Relaxed crystal structures

CuGeSbSe (R3m), relaxed in r2SCAN:
{"group": "R3m", "cell": {"a": 4.105, "c": 20.097}, "sites": [["Cu", "3a", 0, 0, 0], ["Ge", "3a", 0, 0, 0.4789], ["Sb", "3a", 0, 0, 0.8719], ["Se", "3a", 0, 0, 0.3603]]}

AgGeAsSe (R3m), relaxed in r2SCAN:
{"group": "R3m", "cell": {"a": 4.039, "c": 21.028}, "sites": [["Ag", "3a", 0, 0, 0], ["Ge", "3a", 0, 0, 0.4991], ["As", "3a", 0, 0, 0.8807], ["Se", "3a", 0, 0, 0.3891]]}

AgGeAsS (R3m), relaxed in r2SCAN:
{"group": "R3m", "cell": {"a": 3.965, "c": 20.389}, "sites": [["Ag", "3a", 0, 0, 0], ["Ge", "3a", 0, 0, 0.4916], ["As", "3a", 0, 0, 0.8759], ["S", "3a", 0, 0, 0.385]]}
